Relaxed crystal structures

TbFeC2 (Amm2), relaxed in r2SCAN:
{"group": "Amm2", "cell": {"a": 3.758, "b": 4.521, "c": 5.895}, "sites": [["Tb", "2a", 0, 0, 0], ["Fe", "2b", 0.5, 0, 0.4067], ["C", "4e", 0.5, 0.1561, 0.7167]]}

LuCoC2 (Amm2), relaxed in r2SCAN:
{"group": "Amm2", "cell": {"a": 3.435, "b": 4.442, "c": 5.911}, "sites": [["Lu", "2a", 0, 0, 0], ["Co", "2b", 0.5, 0, 0.3833], ["C", "4e", 0.5, 0.1549, 0.6928]]}

UCoC2 (Amm2), relaxed in r2SCAN:
{"group": "Amm2", "cell": {"a": 3.631, "b": 4.502, "c": 5.95}, "sites": [["U", "2a", 0, 0, 0], ["Co", "2b", 0.5, 0, 0.4041], ["C", "4e", 0.5, 0.1586, 0.7054]]}

UCoC2 (Amm2), no spin, relaxed in r2SCAN:
{"group": "Amm2", "cell": {"a": 3.526, "b": 4.514, "c": 5.874}, "sites": [["U", "2a", 0, 0, 0], ["Co", "2b", 0.5, 0, 0.4024], ["C", "4e", 0.5, 0.1598, 0.7064]]}

ScCoC2 (Amm2), relaxed in r2SCAN:
{"group": "Amm2", "cell": {"a": 3.25, "b": 4.421, "c": 5.801}, "sites": [["Sc", "2a", 0, 0, 0], ["Co", "2b", 0.5, 0, 0.3806], ["C", "4e", 0.5, 0.1546, 0.6943]]}

ZrCoC2 (Amm2), relaxed in r2SCAN:
{"group": "Amm2", "cell": {"a": 3.303, "b": 4.416, "c": 5.829}, "sites": [["Zr", "2a", 0, 0, 0], ["Co", "2b", 0.5, 0, 0.3871], ["C", "4e", 0.5, 0.1587, 0.694]]}

ThCoC2 (Amm2), relaxed in r2SCAN:
{"group": "Amm2", "cell": {"a": 3.831, "b": 4.512, "c": 6.077}, "sites": [["Th", "2a", 0, 0, 0], ["Co", "2b", 0.5, 0, 0.3959], ["C", "4e", 0.5, 0.1565, 0.6975]]}

PaCoC2 (Amm2), relaxed in r2SCAN:
{"group": "Amm2", "cell": {"a": 3.659, "b": 4.464, "c": 5.946}, "sites": [["Pa", "2a", 0, 0, 0], ["Co", "2b", 0.5, 0, 0.4028], ["C", "4e", 0.5, 0.1611, 0.7057]]}

PaFeC2 (Amm2), relaxed in r2SCAN:
{"group": "Amm2", "cell": {"a": 3.625, "b": 4.47, "c": 6.05}, "sites": [["Pa", "2a", 0, 0, 0], ["Fe", "2b", 0.5, 0, 0.4248], ["C", "4e", 0.5, 0.1645, 0.7199]]}

LuNiC2 (Amm2), relaxed in r2SCAN:
{"group": "Amm2", "cell": {"a": 3.462, "b": 4.456, "c": 5.921}, "sites": [["Lu", "2a", 0, 0, 0], ["Ni", "2b", 0.5, 0, 0.3908], ["C", "4e", 0.5, 0.154, 0.7003]]}

ScNiC2 (Amm2), relaxed in r2SCAN:
{"group": "Amm2", "cell": {"a": 3.282, "b": 4.429, "c": 5.82}, "sites": [["Sc", "2a", 0, 0, 0], ["Ni", "2b", 0.5, 0, 0.3908], ["C", "4e", 0.5, 0.1541, 0.7026]]}

HfFeC2 (Amm2), relaxed in r2SCAN:
{"group": "Amm2", "cell": {"a": 3.208, "b": 4.452, "c": 5.854}, "sites": [["Hf", "2a", 0, 0, 0], ["Fe", "2b", 0.5, 0, 0.3812], ["C", "4e", 0.5, 0.1582, 0.693]]}

YbCoC2 (Amm2), relaxed in r2SCAN:
{"group": "Amm2", "cell": {"a": 3.562, "b": 4.468, "c": 5.877}, "sites": [["Yb", "2a", 0, 0, 0], ["Co", "2b", 0.5, 0, 0.387], ["C", "4e", 0.5, 0.1539, 0.6978]]}

LuRhC2 (Amm2), relaxed in r2SCAN:
{"group": "Amm2", "cell": {"a": 3.392, "b": 4.63, "c": 6.464}, "sites": [["Lu", "2a", 0, 0, 0], ["Rh", "2b", 0.5, 0, 0.3765], ["C", "4e", 0.5, 0.145, 0.6886]]}
